Relaxed crystal structures

YMoO3 (R3c), relaxed in r2SCAN+U:
{"group": "R3c", "cell": {"a": 5.593, "c": 14.423}, "sites": [["Y", "6a", 0, 0, 0.29], ["Mo", "6a", 0, 0, 0.0042], ["O", "18b", 0.0565, 0.3583, 0.0757]]}

TaMoO4 (I41md), relaxed in HSE06:
{"group": "I4_1md", "cell": {"a": 6.745, "c": 6.233}, "sites": [["Mo", "4a", 0, 0, 0], ["Ta", "4a", 0, 0, 0.5096], ["O", "8b", 0, 0.3058, 0.9841], ["O", "8b", 0, 0.3014, 0.5136]]}

NbMoO4 (I41md), relaxed in r2SCAN+U:
{"group": "I4_1md", "cell": {"a": 6.772, "c": 6.291}, "sites": [["Mo", "4a", 0, 0, 0], ["Nb", "4a", 0, 0, 0.5093], ["O", "8b", 0, 0.3069, 0.9828], ["O", "8b", 0, 0.3029, 0.5142]]}

MoSbO4 (I41md), relaxed in r2SCAN+U:
{"group": "I4_1md", "cell": {"a": 6.694, "c": 6.429}, "sites": [["Mo", "4a", 0, 0, 0], ["Sb", "4a", 0, 0, 0.5121], ["O", "8b", 0, 0.3107, 0.9929], ["O", "8b", 0, 0.3076, 0.5215]]}

GeMoO4 (I41md), relaxed in r2SCAN+U:
{"group": "I4_1md", "cell": {"a": 6.404, "c": 6.113}, "sites": [["Mo", "4a", 0, 0, 0], ["Ge", "4a", 0, 0, 0.5022], ["O", "8b", 0, 0.3067, 0.9872], ["O", "8b", 0, 0.304, 0.5192]]}

Ge2MoO6 (I41md), relaxed in r2SCAN+U:
{"group": "I4_1md", "cell": {"a": 6.398, "c": 17.721}, "sites": [["Mo", "4a", 0, 0, 0.9975], ["Mo", "4a", 0, 0, 0.1629], ["Ge", "4a", 0, 0, 0.3332], ["Ge", "4a", 0, 0, 0.499], ["Ge", "4a", 0, 0, 0.6622], ["Ge", "4a", 0, 0, 0.8278], ["O", "8b", 0, 0.3122, 0.9961], ["O", "8b", 0, 0.3083, 0.1572], ["O", "8b", 0, 0.2851, 0.33], ["O", "8b", 0, 0.2987, 0.502], ["O", "8b", 0, 0.3061, 0.6666], ["O", "8b", 0, 0.3062, 0.8317]]}

MoAsO4 (Cc), relaxed in r2SCAN+U:
{"group": "Cc", "cell": {"a": 6.112, "b": 9.613, "c": 5.514, "beta": 123.1}, "sites": [["Mo", "4a", 0, 0.1231, 0], ["As", "4a", 0.0031, 0.3889, 0.5451], ["O", "4a", 0.1261, 0.4755, 0.3071], ["O", "4a", 0.1869, 0.0401, 0.8119], ["O", "4a", 0.2829, 0.2926, 0.6608], ["O", "4a", 0.3636, 0.2139, 0.1955]]}

ScAsO4 (I41/amd), no spin, relaxed in r2SCAN+U:
{"group": "I4_1/amd", "origin": 2, "cell": {"a": 6.725, "c": 6.12}, "sites": [["Sc", "4a", 0, 0.75, 0.125], ["As", "4b", 0, 0.25, 0.375], ["O", "16h", 0, 0.0631, 0.1918]]}

MoSbO4 (I41md), relaxed in HSE06:
{"group": "I4_1md", "cell": {"a": 6.659, "c": 6.384}, "sites": [["Mo", "4a", 0, 0, 0], ["Sb", "4a", 0, 0, 0.5113], ["O", "8b", 0, 0.3105, 0.9946], ["O", "8b", 0, 0.3078, 0.5195]]}

MoSbO4 (Cc), relaxed in r2SCAN+U:
{"group": "Cc", "cell": {"a": 12.22, "b": 4.948, "c": 5.455, "beta": 102.66}, "sites": [["Mo", "4a", 0.256, 0.244, 0.033], ["Sb", "4a", 0.0068, 0.304, 0.28], ["O", "4a", 0.2071, 0.0362, 0.7364], ["O", "4a", 0.3032, 0.4741, 0.2949], ["O", "4a", 0.0983, 0.4077, 0.9911], ["O", "4a", 0.4106, 0.079, 0.0603]]}

MoSbO4 (P-421m), relaxed in r2SCAN+U:
{"group": "P-42_1m", "cell": {"a": 4.732, "c": 6.416}, "sites": [["Sb", "2c", 0, 0.5, 0.1263], ["Mo", "2c", 0, 0.5, 0.6237], ["O", "4e", 0.1874, 0.6874, 0.3603], ["O", "4e", 0.196, 0.696, 0.8901]]}

MnMoO4 (Cc), relaxed in r2SCAN+U:
{"group": "Cc", "cell": {"a": 6.345, "b": 9.615, "c": 5.796, "beta": 125.2}, "sites": [["Mn", "4a", 0, 0.1229, 0], ["Mo", "4a", -0.0004, 0.3765, 0.5361], ["O", "4a", 0.1399, 0.4876, 0.2996], ["O", "4a", 0.2005, 0.0349, 0.7781], ["O", "4a", 0.2977, 0.2812, 0.6428], ["O", "4a", 0.3671, 0.2318, 0.1717]]}

FeMoO4 (Cc), relaxed in r2SCAN+U:
{"group": "Cc", "cell": {"a": 6.177, "b": 9.502, "c": 5.738, "beta": 124.3}, "sites": [["Fe", "4a", 0, 0.1171, 0], ["Mo", "4a", 0.9933, 0.3758, 0.5445], ["O", "4a", 0.1301, 0.4856, 0.3051], ["O", "4a", 0.1849, 0.0331, 0.7868], ["O", "4a", 0.299, 0.2831, 0.6554], ["O", "4a", 0.3616, 0.2368, 0.1845]]}

MgMoO4 (P-421m), no spin, relaxed in r2SCAN+U:
{"group": "P-42_1m", "cell": {"a": 4.617, "c": 6.152}, "sites": [["Mg", "2c", 0, 0.5, 0.142], ["Mo", "2c", 0, 0.5, 0.6572], ["O", "4e", 0.1953, 0.6953, 0.8609], ["O", "4e", 0.2142, 0.7142, 0.3949]]}

BiMoO3 (R3c), relaxed in r2SCAN+U:
{"group": "R3c", "cell": {"a": 5.796, "c": 14.101}, "sites": [["Bi", "6a", 0, 0, 0], ["Mo", "6a", 0, 0, 0.2198], ["O", "18b", 0.4215, 0.03, 0.9552]]}
